Relaxed structures: Sr5Si2Se

The amount of La in Sr5Si2Se was varied, by putting it in place of one Sr atom (4-fold site) in cells of 32, 16 and 8 atoms. In each cell the atoms and the lattice relaxed.

La substituting for Sr (4-fold site) in Sr5Si2Se (P4/mmm), 5% La, relaxed in PBEsol (GPAW):
{"group": "I4/mmm", "cell": {"a": 9.291, "c": 23.893}, "sites": [["La", "2a", 0, 0, 0], ["Se", "8h", 0.2397, 0.2397, 0], ["Si", "4e", 0, 0, 0.1462], ["Si", "4e", 0, 0, 0.346], ["Si", "8g", 0, 0.5, 0.1551], ["Sr", "2b", 0, 0, 0.5], ["Sr", "4c", 0, 0.5, 0], ["Sr", "16m", 0.2477, 0.2477, 0.3779], ["Sr", "16n", 0, 0.2497, 0.2485]]}

La substituting for Sr (4-fold site) in Sr5Si2Se (P4/mmm), 10% La, relaxed in PBEsol (GPAW):
16
Lattice="-4.508 4.508 0 -4.5085 -4.5085 -0.0003 4.5087 0.0007 12.9594" pbc="T T T"
Sr -4.52 -2.796 0.769
Sr -4.519 2.802 0.77
Si -4.519 0.003 2.091
Si -0.011 0.003 3.443
Sr -2.266 -2.25 3.513
Sr -2.265 2.258 3.513
Se -2.266 -2.25 6.493
Sr -4.52 0.004 6.493
La -0.011 0.004 6.494
Se -2.265 2.257 6.494
Sr -2.266 -2.25 9.474
Si -0.011 0.003 9.545
Sr -2.265 2.257 9.474
Si -4.519 0.003 10.896
Sr -1.72 0.004 12.218
Sr 1.699 0.004 12.218

La substituting for Sr (4-fold site) in Sr5Si2Se (P4/mmm), 20% La, relaxed in PBEsol (GPAW):
8
Lattice="4.6354 0 0 0 4.6354 0 0 0 11.5352" pbc="T T T"
Sr 2.318 0 0
Sr 0 2.318 0
Si 0 0 2.426
Sr 2.318 2.318 2.906
La 0 0 5.768
Se 2.318 2.318 5.768
Sr 2.318 2.318 8.629
Si 0 0 9.109
